Relaxed structures from a DFT study of interstitial H in amorphous InGaZnO4 (cooled at 270 K/ps)

They can include metastable forms and reference structures, such as a clean host or a free molecule. Learned potentials proposed many of the starting structures, and made any amorphous part.

A periodic cell (Ga24HIn24O96Zn24, charge -1), relaxed in HSE06:
169
Lattice="13.0541 0 0 0 13.0541 0 0 0 13.0541" pbc="T T T"
H 1.218 8.346 0.003
O 12.302 9.952 0.066
O 11.185 4.127 0.214
O 9.734 1.967 0.333
O 4.351 11.842 0.288
In 4.715 6.833 0.4
O 9.921 11.845 0.464
O 7.248 10.264 0.673
O 9.681 8.185 0.784
Zn 3.689 3.463 0.953
Zn 6.728 4.612 1.022
O 0.325 12.301 1.031
In 2.498 12.627 1.033
O 0.077 2.379 1.197
O 4.733 9.27 1.245
O 2.191 10.179 1.227
Ga 11.273 2.59 1.32
In 9.207 10.123 1.307
Zn 9.375 0.358 1.403
O 8.776 4.906 1.397
Ga 0.384 10.152 1.519
O 3.065 1.621 1.65
Zn 6.61 1.723 1.737
O 6.246 6.335 1.73
Zn 12.238 7.036 1.657
O 0.365 5.35 1.909
O 3.069 7.089 1.905
In 5.628 11.09 1.881
Zn 9.359 6.698 1.985
O 5.656 3.358 2.06
Ga 3.162 8.919 2.186
O 12.983 8.589 2.446
O 5.767 0.125 2.526
O 11.068 0.685 2.537
O 2.818 4.281 2.587
Ga 12.614 12.818 2.648
O 8.264 1.248 2.718
Ga 1.972 5.903 2.709
In 1.58 2.491 2.825
O 3.186 12.161 2.938
O 10.97 3.315 3.02
O 11.008 6.42 3.127
Zn 9.175 4.248 3.151
O 10.011 10.011 3.192
Zn 4.098 0.773 3.333
O 0.011 11.091 3.27
Ga 6.626 6.459 3.486
Zn 4.536 3.936 3.576
O 6.871 10.951 3.589
O 0.702 0.654 3.822
In 12.397 4.793 3.77
O 8.423 6.142 3.755
O 3.361 9.07 3.945
In 11.926 9.347 4.025
Zn 1.761 12.008 4.145
In 7.081 0.003 4.186
In 9.95 1.57 4.174
O 6.313 8.112 4.165
O 1.062 6.193 4.302
O 3.603 2.345 4.358
O 5.189 5.637 4.372
O 0.705 3.278 4.604
O 9.09 12.668 4.649
Ga 9.476 10.893 4.711
O 9.045 3.36 4.832
Ga 6.686 9.725 4.936
In 10.013 6.527 5.135
In 4.492 7.676 5.136
Zn 13.02 1.649 5.449
Zn 2.28 9.643 5.43
O 6.923 1.822 5.515
O 0.429 8.942 5.509
O 5.306 12.742 5.461
O 11.463 5.117 5.597
O 10.862 8.361 5.614
O 11.153 10.926 5.579
Ga 1.204 7.221 5.798
O 8.29 9.986 5.796
O 11.189 1.448 5.94
O 2.368 11.492 5.907
O 5.21 9.641 6.043
In 2.587 2.937 6.084
Ga 7.891 3.233 6.218
O 2.82 7.929 6.29
O 3.247 4.866 6.377
Zn 5.086 5.047 6.354
Ga 5.58 1.138 6.529
Zn 4.366 11.402 6.487
Zn 10.826 12.542 6.551
O 6.831 4.563 6.801
Zn 12.107 9.636 6.763
O 1.327 1.303 6.912
O 8.95 6.922 6.866
Zn 9.352 8.795 6.93
O 5.417 6.956 7.066
O 4.219 2.133 7.224
Zn 1.172 12.388 7.202
In 12.471 4.729 7.289
O 9.305 0.333 7.359
O 0.713 6.444 7.39
O 12.337 12.29 7.748
Ga 10.351 1.838 7.787
O 8.942 3.1 7.81
O 1.231 3.75 7.794
In 7.28 6.398 7.859
Zn 2.413 5.409 8.023
In 5.029 8.793 8.075
O 6.232 0.691 8.218
O 11.724 3.03 8.344
O 4.805 10.876 8.343
O 12.651 9.244 8.544
Zn 7.953 12.954 8.531
Ga 1.239 2.136 8.665
O 9.766 9.689 8.672
O 1.967 11.631 8.746
O 7.034 8.44 8.769
O 11.788 5.668 9.073
Zn 12.89 7.225 9.069
O 3.309 8.486 9.124
In 4.702 1.67 9.214
O 10.579 0.941 9.527
Ga 8.482 3.667 9.511
In 1.72 9.727 9.472
Ga 12.076 12.922 9.454
O 7.548 5.231 9.567
Ga 8.138 9.677 9.561
O 7.451 11.411 9.598
Ga 11.299 9.794 9.706
O 0.546 0.865 9.834
O 2.754 2.201 9.786
O 2.962 5.482 9.826
Ga 11.642 4.08 9.941
Ga 5.596 11.402 9.867
O 8.025 2.075 10.431
In 2.371 12.68 10.45
O 0.916 7.981 10.475
O 11.751 11.402 10.479
O 4.609 12.907 10.467
O 5.247 3.022 10.643
Zn 2.879 7.229 10.551
O 9.986 3.751 10.707
O 11.306 8.53 11.047
O 12.94 3.614 11.096
In 3.416 4.001 11.126
Zn 7.368 6.079 11.313
O 8.503 9.131 11.319
O 5.543 10.175 11.283
O 2.219 10.739 11.262
In 10.058 1.677 11.377
Ga 6.748 2.688 11.636
O 9.286 6.221 11.81
O 11.898 0.792 12.007
Ga 9.858 7.913 12.002
Ga 13.008 8.295 12.127
O 2.204 0.548 12.249
In 0.659 1.908 12.172
O 6.383 7.436 12.195
O 3.511 7.881 12.185
Ga 6.832 9.207 12.245
Zn 5.092 0.182 12.34
O 7.564 4.202 12.301
In 3.677 9.916 12.446
O 1.976 3.663 12.629
In 11.81 11.87 12.577
Ga 9.493 4.612 12.712
O 4.524 4.796 12.81
O 12.263 6.692 12.791
O 6.388 1.4 12.861
In 0.105 4.79 12.898

A periodic cell (Ga24HIn24O96Zn24, charge -1), relaxed in r2SCAN:
169
Lattice="13.0541 0 0 0 13.0541 0 0 0 13.0541" pbc="T T T"
O 12.232 7.047 0.029
O 12.519 9.928 0
O 9.812 2.101 0.22
O 4.34 11.835 0.25
O 11.228 4.301 0.325
In 4.684 6.813 0.391
O 9.96 11.827 0.413
O 7.153 10.35 0.6
O 9.501 8.239 0.802
Zn 3.726 3.427 0.932
Zn 6.663 4.567 0.96
In 2.522 12.655 1.03
O 0.147 2.509 1.147
O 0.328 12.22 1.071
Zn 9.418 0.43 1.229
O 4.724 9.239 1.226
O 2.162 10.043 1.183
Ga 11.338 2.653 1.299
In 9.065 10.203 1.346
O 8.71 4.869 1.394
Zn 6.605 1.706 1.642
Ga 0.405 10.231 1.629
O 3.091 1.585 1.673
O 6.241 6.307 1.69
O 3.076 7.035 1.928
In 5.547 11.099 1.894
O 5.607 3.307 2.02
O 0.393 5.425 1.989
Zn 9.259 6.696 1.96
Zn 12.236 7.045 2.003
Ga 3.171 8.864 2.194
O 11.089 0.722 2.393
O 5.759 0.141 2.495
O 12.963 8.677 2.528
O 8.283 1.24 2.596
O 2.828 4.276 2.587
Ga 12.607 12.85 2.671
Ga 2.007 5.901 2.84
In 1.637 2.483 2.889
O 3.238 12.065 2.914
O 10.994 3.296 3.02
Zn 9.201 4.276 3.124
O 10.914 6.254 3.137
O 10.005 10.043 3.148
Zn 4.109 0.718 3.408
O 0.006 11.148 3.366
Ga 6.58 6.416 3.458
Zn 4.53 3.866 3.592
O 6.869 10.918 3.563
O 8.373 6.152 3.739
O 0.738 0.68 3.786
In 12.393 4.743 3.88
O 3.264 8.957 3.964
In 7.086 0.016 4.137
In 9.932 1.582 4.056
O 6.2 8.072 4.112
In 11.908 9.404 4.159
Zn 1.792 12.061 4.15
O 3.547 2.311 4.371
O 5.189 5.554 4.368
O 1.028 6.294 4.375
O 0.712 3.292 4.642
O 9.073 12.649 4.595
Ga 9.361 10.851 4.655
O 9.084 3.407 4.809
Ga 6.627 9.661 4.906
In 9.957 6.415 5.167
In 4.418 7.556 5.15
O 5.273 12.815 5.39
Zn 13.003 1.688 5.544
O 7.022 1.825 5.518
O 10.846 8.235 5.502
Zn 2.344 9.701 5.472
O 11.01 10.842 5.603
O 11.167 1.296 5.732
O 11.472 5.088 5.706
O 0.432 9.096 5.663
O 8.233 9.918 5.769
Ga 1.147 7.326 5.895
O 2.446 11.557 5.874
O 5.144 9.626 5.997
In 2.56 2.949 6.176
Ga 7.992 3.249 6.246
O 3.259 4.927 6.311
Zn 5.111 4.922 6.378
O 2.807 7.991 6.387
Zn 10.718 12.541 6.402
Ga 5.63 1.186 6.499
Zn 4.415 11.431 6.46
O 6.873 4.537 6.84
Zn 9.495 8.793 6.819
O 1.328 1.318 6.888
O 8.959 6.93 6.911
Zn 12.369 10.138 6.922
O 5.37 6.897 7.057
O 4.337 2.288 7.175
Zn 1.304 12.497 7.225
O 9.277 0.384 7.31
In 12.47 4.647 7.426
O 0.705 6.462 7.45
O 12.333 12.048 7.595
Ga 10.448 1.801 7.721
O 9.168 3.202 7.786
O 1.338 3.794 7.834
O 12.069 2.646 7.915
In 7.264 6.42 7.871
Zn 2.46 5.448 7.997
In 4.895 8.743 8.031
O 6.189 0.631 8.191
O 4.776 10.838 8.294
Zn 7.951 12.987 8.512
O 12.618 9.2 8.624
O 9.677 9.686 8.596
O 2.037 11.498 8.643
Ga 0.844 2.28 8.847
O 6.907 8.421 8.768
Zn 12.909 7.234 9.06
In 4.62 1.648 9.156
O 11.889 5.619 9.215
O 3.235 8.405 9.203
Ga 12.086 12.742 9.316
O 10.662 0.841 9.435
Ga 8.776 3.801 9.514
In 1.668 9.686 9.498
Ga 8.03 9.677 9.455
O 0.592 0.557 9.641
O 7.72 5.291 9.584
O 7.413 11.429 9.553
Ga 11.161 9.752 9.654
O 2.689 2.135 9.808
O 3.006 5.474 9.816
Ga 5.557 11.398 9.809
O 8.238 2.165 10.352
In 2.367 12.658 10.356
O 4.588 12.886 10.433
O 0.036 3.005 10.475
O 5.329 2.991 10.545
O 11.702 11.317 10.459
Zn 2.886 7.15 10.633
Ga 12.098 4.557 10.692
O 0.82 7.99 10.663
O 10.241 3.854 10.792
O 11.06 8.531 11.048
In 3.475 3.923 11.058
In 10.299 1.751 11.248
O 5.428 10.15 11.217
Zn 7.366 6.038 11.343
O 8.356 9.19 11.256
O 2.114 10.737 11.264
Ga 6.854 2.641 11.5
O 9.324 6.208 11.912
Ga 9.554 7.985 12.022
Ga 12.7 8.476 11.971
O 11.991 0.782 12.06
In 0.766 1.892 12.139
O 2.234 0.47 12.223
O 6.339 7.433 12.156
Ga 6.708 9.237 12.213
Zn 5.097 0.173 12.294
O 7.569 4.175 12.259
O 3.326 7.865 12.288
In 3.605 9.924 12.437
In 11.854 11.858 12.546
O 2.1 3.552 12.603
Ga 9.478 4.49 12.746
H 11.528 6.503 12.695
O 6.447 1.366 12.755
O 4.576 4.779 12.774
In 0.307 4.782 13.036

A periodic cell (Ga24HIn24O96Zn24, charge -1), relaxed in HSE06:
169
Lattice="13.0541 0 0 0 13.0541 0 0 0 13.0541" pbc="T T T"
O 12.218 7.079 0.017
O 9.844 2.069 0.218
O 11.188 4.322 0.342
O 4.334 11.849 0.266
In 4.678 6.81 0.381
O 9.977 11.809 0.42
O 7.163 10.351 0.615
O 9.497 8.246 0.806
Zn 3.709 3.447 0.923
Zn 6.653 4.578 0.97
In 2.505 12.655 1.023
O 0.124 2.542 1.122
O 0.316 12.217 1.075
Zn 9.443 0.421 1.241
O 4.723 9.266 1.229
O 2.156 10.035 1.188
Ga 11.318 2.677 1.301
In 9.072 10.202 1.345
O 8.689 4.884 1.401
Zn 6.614 1.701 1.646
Ga 0.401 10.234 1.626
O 3.05 1.596 1.653
O 6.207 6.309 1.703
O 3.062 7.046 1.913
In 5.553 11.111 1.891
O 5.597 3.301 2.011
O 0.383 5.43 1.966
Zn 9.251 6.704 1.972
Zn 12.227 7.042 1.989
Ga 3.179 8.868 2.189
O 11.09 0.715 2.422
O 5.756 0.146 2.512
O 12.905 8.697 2.513
O 8.283 1.222 2.6
O 2.814 4.284 2.573
Ga 12.604 12.842 2.676
Ga 1.993 5.905 2.813
In 1.623 2.497 2.884
O 3.216 12.099 2.901
O 10.98 3.297 3.022
Zn 9.207 4.289 3.132
O 10.908 6.249 3.14
O 9.986 10.07 3.15
Zn 4.088 0.766 3.331
O 0.007 11.147 3.365
Ga 6.575 6.43 3.463
Zn 4.514 3.886 3.58
O 6.841 10.926 3.563
O 0.737 0.689 3.764
O 8.368 6.161 3.75
In 12.377 4.748 3.874
O 3.29 8.977 3.953
In 9.918 1.574 4.06
O 6.212 8.083 4.118
In 7.071 0.011 4.153
In 11.889 9.42 4.151
Zn 1.798 12.087 4.161
O 1.016 6.288 4.347
O 3.533 2.322 4.356
O 5.179 5.576 4.368
O 0.683 3.301 4.598
O 9.049 12.656 4.608
Ga 9.357 10.867 4.664
O 9.065 3.387 4.804
Ga 6.621 9.677 4.905
In 9.961 6.431 5.167
In 4.435 7.593 5.153
Zn 2.312 9.674 5.448
Zn 12.996 1.701 5.514
O 10.81 8.259 5.475
O 5.345 12.762 5.459
O 7.02 1.816 5.554
O 0.41 9.067 5.648
O 11.01 10.85 5.596
O 11.16 1.3 5.723
O 11.476 5.111 5.706
O 8.223 9.934 5.764
Ga 1.134 7.299 5.874
O 2.432 11.527 5.875
O 5.151 9.607 6.013
In 2.591 2.893 6.196
Ga 7.991 3.245 6.252
O 3.285 4.847 6.348
O 2.794 7.953 6.341
Zn 5.13 4.96 6.364
Zn 10.745 12.549 6.406
Zn 4.395 11.403 6.467
Ga 5.672 1.133 6.558
O 1.323 1.304 6.836
O 6.885 4.543 6.837
Zn 9.467 8.798 6.814
O 8.956 6.93 6.903
Zn 12.369 10.129 6.914
O 5.392 6.91 7.057
O 4.316 2.167 7.198
Zn 1.306 12.497 7.242
O 9.307 0.364 7.342
In 12.465 4.638 7.421
O 0.704 6.442 7.431
O 12.337 12.036 7.606
Ga 10.445 1.801 7.731
O 9.16 3.192 7.797
O 1.322 3.769 7.823
O 12.061 2.649 7.909
In 7.278 6.411 7.869
Zn 2.45 5.412 7.999
In 4.933 8.74 8.047
O 6.226 0.648 8.264
O 4.803 10.821 8.306
Zn 7.979 12.979 8.548
O 12.625 9.202 8.622
O 9.679 9.674 8.606
O 2.054 11.491 8.654
O 6.924 8.406 8.785
Ga 0.832 2.289 8.863
Zn 12.921 7.234 9.041
In 4.621 1.642 9.187
O 11.917 5.608 9.212
O 3.245 8.402 9.168
Ga 12.087 12.749 9.32
O 10.677 0.858 9.451
Ga 8.783 3.802 9.523
In 1.697 9.683 9.497
Ga 8.041 9.667 9.474
O 0.613 0.547 9.593
O 7.723 5.289 9.578
Ga 11.171 9.757 9.647
O 7.421 11.412 9.572
O 2.696 2.151 9.822
O 3.008 5.47 9.819
Ga 5.567 11.395 9.819
O 8.256 2.182 10.377
In 2.363 12.645 10.362
O 4.579 12.875 10.438
O 0.02 2.987 10.48
O 11.697 11.322 10.454
O 5.325 2.981 10.57
Zn 2.907 7.162 10.615
O 0.828 8.004 10.648
Ga 12.11 4.56 10.697
O 10.251 3.866 10.792
O 11.065 8.545 11.046
In 3.47 3.924 11.053
O 5.439 10.166 11.243
In 10.329 1.775 11.253
Zn 7.36 6.048 11.332
O 8.357 9.184 11.271
O 2.15 10.724 11.253
Ga 6.863 2.644 11.509
O 9.31 6.228 11.901
O 12.011 0.763 12.026
Ga 9.571 7.994 12.029
Ga 12.71 8.486 11.957
In 0.764 1.894 12.141
O 2.187 0.443 12.219
O 6.34 7.44 12.17
Ga 6.713 9.24 12.229
Zn 5.119 0.157 12.291
O 7.566 4.183 12.266
O 3.357 7.879 12.271
In 3.616 9.93 12.45
In 11.853 11.857 12.54
O 2.095 3.549 12.587
H 11.58 6.482 12.66
O 6.46 1.362 12.755
Ga 9.461 4.534 12.75
O 4.555 4.794 12.762
In 0.288 4.752 13.039
O 12.552 9.944 13.027

A periodic cell (Ga24HIn24O96Zn24, charge -1), relaxed in r2SCAN:
169
Lattice="13.0541 0 0 0 13.0541 0 0 0 13.0541" pbc="T T T"
O 11.158 4.372 0.228
O 9.767 2.001 0.31
O 4.288 11.808 0.309
In 4.651 6.837 0.432
O 9.965 11.769 0.456
O 7.141 10.338 0.684
O 9.568 8.227 0.81
Zn 3.701 3.462 1.012
Zn 6.665 4.609 0.97
O 13.036 2.426 1.057
O 0.222 12.142 1.109
In 2.484 12.669 1.096
Ga 11.218 2.779 1.228
O 2.208 10.049 1.208
O 4.738 9.199 1.285
Zn 9.463 0.348 1.388
O 8.717 4.865 1.362
In 9.053 10.165 1.429
Ga 0.418 10.196 1.534
Zn 6.642 1.72 1.745
O 6.233 6.338 1.723
Zn 12.26 7.001 1.714
O 3.028 1.607 1.752
O 5.621 3.326 2.022
O 0.396 5.279 1.981
Zn 9.325 6.662 1.955
O 3.053 7.012 1.983
In 5.509 11.085 1.993
Ga 3.17 8.84 2.243
O 12.744 8.721 2.336
O 5.739 0.135 2.514
O 11.01 0.526 2.66
O 8.28 1.214 2.684
In 1.392 2.528 2.663
O 2.833 4.192 2.72
Ga 1.992 5.828 2.843
Ga 12.555 12.708 2.759
O 10.945 3.28 2.992
O 3.22 12.087 2.954
Zn 9.112 4.208 3.118
O 10.979 6.355 3.058
O 10.027 10.155 3.211
Zn 4.087 0.741 3.438
O 0.13 11.071 3.427
Ga 6.59 6.443 3.492
Zn 4.625 3.868 3.635
O 6.824 10.932 3.645
O 0.713 0.681 3.739
O 8.39 6.103 3.726
In 12.337 4.805 3.802
O 3.342 9.01 4.002
In 11.929 9.385 4.132
In 7.023 0.014 4.22
In 9.907 1.543 4.183
O 6.278 8.083 4.223
Zn 1.794 12.055 4.212
O 1.008 6.306 4.343
O 5.171 5.601 4.38
O 0.693 3.295 4.543
O 3.958 2.289 4.616
O 9.007 12.684 4.741
O 9.042 3.371 4.827
Ga 9.446 10.916 4.776
Ga 6.691 9.687 5.007
In 9.939 6.475 5.143
In 4.453 7.586 5.201
Zn 12.965 1.643 5.377
O 10.768 8.31 5.449
O 5.142 12.86 5.377
O 6.858 1.871 5.46
Zn 2.342 9.706 5.494
O 11.434 5.089 5.635
O 0.443 9.047 5.61
O 11.141 10.957 5.635
O 8.299 9.959 5.848
Ga 1.2 7.298 5.879
O 2.458 11.545 5.94
O 11.161 1.438 5.961
In 2.495 3.068 5.99
O 5.22 9.695 6.12
Ga 7.846 3.246 6.193
Ga 5.293 1.409 6.315
O 3.132 5.046 6.285
Zn 4.996 4.93 6.432
O 2.819 8.027 6.422
Zn 4.454 11.517 6.574
Zn 10.819 12.573 6.589
O 1.285 1.333 6.697
O 6.81 4.613 6.731
O 8.977 6.949 6.928
Zn 9.574 8.81 6.932
Zn 12.497 10.188 6.941
O 5.342 6.904 7.085
O 4.232 2.591 7.27
In 12.497 4.695 7.322
Zn 1.445 12.449 7.322
O 9.272 0.317 7.387
O 0.732 6.416 7.416
O 12.495 12.166 7.725
Ga 10.295 1.856 7.793
O 8.856 3.084 7.806
O 1.28 3.669 7.823
In 7.255 6.425 7.831
O 5.997 0.669 7.988
Zn 2.418 5.364 8.067
In 4.941 8.754 8.08
Zn 7.718 12.994 8.31
O 11.607 3.089 8.354
O 12.169 9.009 8.398
O 4.49 10.86 8.429
O 2.801 0.271 8.484
Ga 1.515 1.942 8.576
O 9.575 9.787 8.653
O 6.901 8.395 8.829
Zn 12.836 7.272 8.967
In 1.826 9.81 8.975
O 11.799 5.681 9.11
In 4.557 1.625 9.151
O 3.37 8.491 9.327
Ga 12.089 12.875 9.435
O 10.625 0.926 9.476
Ga 8.424 3.672 9.508
Ga 7.965 9.715 9.5
O 7.272 11.441 9.462
O 7.481 5.23 9.554
Ga 11.109 9.762 9.659
O 0.533 0.841 9.818
O 2.905 5.521 9.876
Ga 5.466 11.405 9.853
O 2.683 2.339 10.042
Ga 11.598 4.1 9.957
O 8.027 2.031 10.396
O 0.847 8.108 10.41
O 11.691 11.345 10.43
In 2.456 12.821 10.438
O 5.252 2.97 10.604
Zn 2.721 7.251 10.622
O 4.664 12.921 10.601
O 9.932 3.768 10.744
O 12.885 3.661 11.144
O 11.083 8.578 11.111
In 3.447 4.019 11.152
O 2.192 10.774 11.165
In 10.025 1.63 11.326
Zn 7.225 6.072 11.283
O 8.346 9.229 11.303
O 5.438 10.184 11.297
Ga 6.729 2.629 11.6
H 1.345 10.639 11.646
O 9.156 6.272 11.8
Ga 12.811 8.328 11.863
O 11.865 0.733 11.951
In 0.631 1.92 12.003
Ga 9.587 7.997 12.019
O 7.503 4.19 12.247
O 6.266 7.463 12.177
O 1.986 0.4 12.308
O 3.244 7.864 12.334
Ga 6.727 9.242 12.275
Zn 5.27 0.052 12.434
In 3.672 9.873 12.496
In 11.81 11.811 12.528
Ga 9.421 4.631 12.642
O 2.011 3.637 12.707
O 4.552 4.797 12.847
O 12.896 9.968 12.75
O 6.505 1.344 12.874
In 0.195 4.793 12.93
O 12.721 6.839 12.886

A periodic cell (Ga24HIn24O96Zn24, charge -1), relaxed in HSE06:
169
Lattice="13.0541 0 0 0 13.0541 0 0 0 13.0541" pbc="T T T"
O 11.153 4.383 0.231
O 9.803 2.003 0.313
O 4.29 11.824 0.328
In 4.643 6.828 0.414
O 9.988 11.764 0.458
O 7.163 10.333 0.696
O 9.571 8.229 0.81
Zn 3.678 3.473 0.972
Zn 6.667 4.614 0.978
O -0.001 2.441 1.092
O 0.219 12.142 1.111
In 2.48 12.685 1.085
Ga 11.237 2.801 1.237
O 2.205 10.046 1.212
O 4.747 9.235 1.287
Zn 9.49 0.359 1.389
O 8.712 4.873 1.363
In 9.079 10.165 1.411
Ga 0.419 10.205 1.528
O 3.009 1.624 1.686
Zn 6.637 1.718 1.747
O 6.205 6.336 1.724
Zn 12.247 7.017 1.708
O 5.618 3.331 2.015
O 0.364 5.317 1.959
Zn 9.315 6.667 1.964
O 3.045 7.041 1.959
In 5.535 11.099 1.981
Ga 3.188 8.858 2.237
O 12.691 8.754 2.317
O 5.732 0.14 2.537
O 2.802 4.238 2.635
O 11.009 0.514 2.689
O 8.276 1.197 2.685
In 1.44 2.527 2.709
Ga 1.966 5.859 2.795
Ga 12.563 12.717 2.758
O 3.19 12.131 2.944
O 10.94 3.285 2.995
Zn 9.132 4.223 3.124
O 10.967 6.345 3.058
O 10.004 10.178 3.207
Zn 4.074 0.777 3.4
O 0.125 11.076 3.424
Ga 6.583 6.449 3.486
Zn 4.564 3.906 3.589
O 6.803 10.947 3.649
O 0.709 0.687 3.745
O 8.381 6.106 3.734
In 12.338 4.804 3.793
O 3.358 9.037 3.99
In 11.909 9.408 4.12
In 7.02 0.016 4.221
In 9.898 1.534 4.184
O 6.285 8.095 4.203
Zn 1.788 12.07 4.215
O 1.007 6.302 4.314
O 5.154 5.624 4.37
O 3.76 2.342 4.465
O 0.673 3.306 4.532
O 9.032 3.348 4.819
Ga 9.438 10.93 4.776
O 8.99 12.693 4.758
Ga 6.693 9.692 4.993
In 9.948 6.492 5.133
In 4.47 7.631 5.191
Zn 12.969 1.664 5.381
O 10.741 8.333 5.42
O 5.198 12.838 5.446
O 6.875 1.852 5.505
Zn 2.305 9.678 5.472
O 11.443 5.116 5.625
O 0.419 9.024 5.593
O 11.132 10.96 5.628
O 8.29 9.969 5.838
Ga 1.185 7.277 5.854
O 2.444 11.517 5.936
O 11.157 1.439 5.959
In 2.532 3.007 6.022
O 5.226 9.665 6.113
Ga 7.857 3.25 6.197
O 3.161 4.964 6.33
Zn 5.022 4.977 6.392
O 2.808 7.988 6.368
Ga 5.436 1.287 6.478
Zn 4.427 11.463 6.554
Zn 10.844 12.579 6.585
O 1.28 1.321 6.714
O 6.825 4.618 6.724
O 8.974 6.946 6.91
Zn 9.548 8.812 6.923
Zn 12.478 10.167 6.931
O 5.377 6.925 7.063
O 4.256 2.455 7.249
In 12.488 4.694 7.312
Zn 1.454 12.435 7.335
O 9.304 0.296 7.424
O 0.725 6.403 7.394
O 12.494 12.153 7.732
Ga 10.296 1.854 7.796
O 8.849 3.069 7.814
O 1.254 3.65 7.817
In 7.271 6.414 7.827
O 6.073 0.657 8.14
Zn 2.397 5.338 8.069
In 4.975 8.746 8.087
O 11.589 3.104 8.341
O 12.152 9.006 8.397
O 4.558 10.839 8.424
Zn 7.804 12.964 8.427
O 2.797 0.245 8.514
Ga 1.496 1.933 8.585
O 9.566 9.769 8.665
O 6.913 8.377 8.843
Zn 12.839 7.273 8.95
In 1.837 9.805 8.971
O 11.818 5.673 9.104
In 4.53 1.602 9.188
O 3.37 8.477 9.271
Ga 12.084 12.871 9.432
O 10.643 0.947 9.494
Ga 8.433 3.668 9.514
O 7.49 5.226 9.546
Ga 7.971 9.691 9.528
O 7.293 11.418 9.533
Ga 11.104 9.762 9.659
O 0.53 0.827 9.815
Ga 11.601 4.099 9.947
O 2.908 5.528 9.874
Ga 5.477 11.404 9.869
O 2.682 2.357 10.014
O 8.049 2.04 10.421
O 0.85 8.109 10.4
O 11.669 11.35 10.429
In 2.422 12.798 10.447
O 5.237 2.945 10.626
Zn 2.74 7.269 10.607
O 4.634 12.896 10.613
O 9.938 3.777 10.74
In 3.436 4.024 11.13
O 11.085 8.587 11.117
O 12.845 3.639 11.167
O 2.197 10.77 11.192
In 10.059 1.656 11.336
Zn 7.233 6.072 11.28
O 8.344 9.211 11.323
O 5.441 10.187 11.321
Ga 6.732 2.628 11.604
H 1.352 10.615 11.664
O 9.16 6.274 11.803
Ga 12.818 8.337 11.852
O 11.877 0.73 11.964
Ga 9.596 7.992 12.024
In 0.622 1.929 12.05
O 6.272 7.46 12.19
O 1.968 0.401 12.3
O 7.503 4.189 12.25
O 3.279 7.888 12.316
Ga 6.726 9.237 12.294
Zn 5.259 0.062 12.426
In 3.681 9.89 12.514
In 11.816 11.811 12.521
O 1.984 3.66 12.663
Ga 9.417 4.64 12.65
O 12.914 9.981 12.733
O 4.526 4.809 12.817
O 6.502 1.344 12.874
In 0.181 4.809 12.919
O 12.722 6.85 12.871
